Relaxed structures: CaFI on WS2

In the stack, the two sheets are strained by up to about 3% to share a cell.

The stack (Ca16F16I16S30W15), relaxed in r2SCAN+rVV10:
93
Lattice="11.3586 0 0 -0.2216 11.3564 0 0 0 26.6146" pbc="T T F"
S 6.557 0.253 6.989
S 3.514 1.009 6.993
S 0.472 1.765 6.991
S 8.785 2.524 6.989
S 5.741 3.281 6.994
S 2.701 4.034 6.992
S 11.011 4.796 6.986
S 7.969 5.552 6.993
S 4.929 6.305 6.992
S 1.88 7.068 6.985
S 10.196 7.823 6.993
S 7.155 8.578 6.991
S 4.108 9.339 6.986
S 1.065 10.094 6.993
S 9.381 10.851 6.991
W 11.355 0.003 8.564
W 8.31 0.762 8.56
W 5.268 1.517 8.563
W 2.223 2.274 8.566
W 10.539 3.032 8.558
W 7.496 3.789 8.563
W 4.451 4.546 8.568
W 1.409 5.302 8.554
W 9.723 6.06 8.563
W 6.679 6.818 8.567
W 3.637 7.572 8.554
W 0.591 8.332 8.563
W 8.906 9.089 8.564
W 5.862 9.845 8.558
W 2.818 10.603 8.563
S 6.556 0.249 10.133
S 3.517 1.008 10.138
S 0.465 1.768 10.133
S 8.788 2.525 10.134
S 5.744 3.279 10.137
S 2.694 4.038 10.138
S 11.019 4.796 10.126
S 7.97 5.549 10.138
S 4.925 6.312 10.138
S 1.885 7.063 10.12
S 10.198 7.821 10.141
S 7.152 8.586 10.134
S 4.108 9.331 10.125
S 1.067 10.093 10.141
S 9.376 10.856 10.13
I 1.708 1.59 13.792
I 7.382 1.59 13.787
I 4.487 4.429 13.787
I 10.159 4.424 13.796
I 1.588 7.27 13.807
I 7.27 7.262 13.791
I 4.379 10.114 13.798
I 10.06 10.101 13.796
Ca 4.543 1.589 15.444
Ca 10.222 1.589 15.444
Ca 1.648 4.427 15.444
Ca 7.327 4.428 15.443
Ca 4.433 7.266 15.444
Ca 10.111 7.267 15.445
Ca 1.537 10.106 15.445
Ca 7.216 10.106 15.444
F 0.31 0.171 16.698
F 3.15 0.171 16.702
F 5.99 0.171 16.699
F 8.83 0.17 16.7
F 0.255 3.009 16.7
F 3.095 3.01 16.698
F 5.934 3.01 16.701
F 8.773 3.009 16.699
F 0.199 5.848 16.698
F 3.04 5.848 16.701
F 5.878 5.848 16.698
F 8.719 5.849 16.701
F 0.144 8.688 16.702
F 2.984 8.688 16.698
F 5.824 8.687 16.7
F 8.662 8.687 16.698
Ca 1.704 1.588 17.954
Ca 7.383 1.588 17.955
Ca 4.488 4.427 17.955
Ca 10.167 4.427 17.954
Ca 1.592 7.266 17.954
Ca 7.272 7.266 17.954
Ca 4.377 10.105 17.954
Ca 10.056 10.105 17.954
I 4.543 1.589 19.604
I 10.222 1.589 19.604
I 1.648 4.428 19.604
I 7.327 4.428 19.604
I 4.432 7.267 19.604
I 10.111 7.267 19.604
I 1.537 10.106 19.604
I 7.216 10.106 19.604
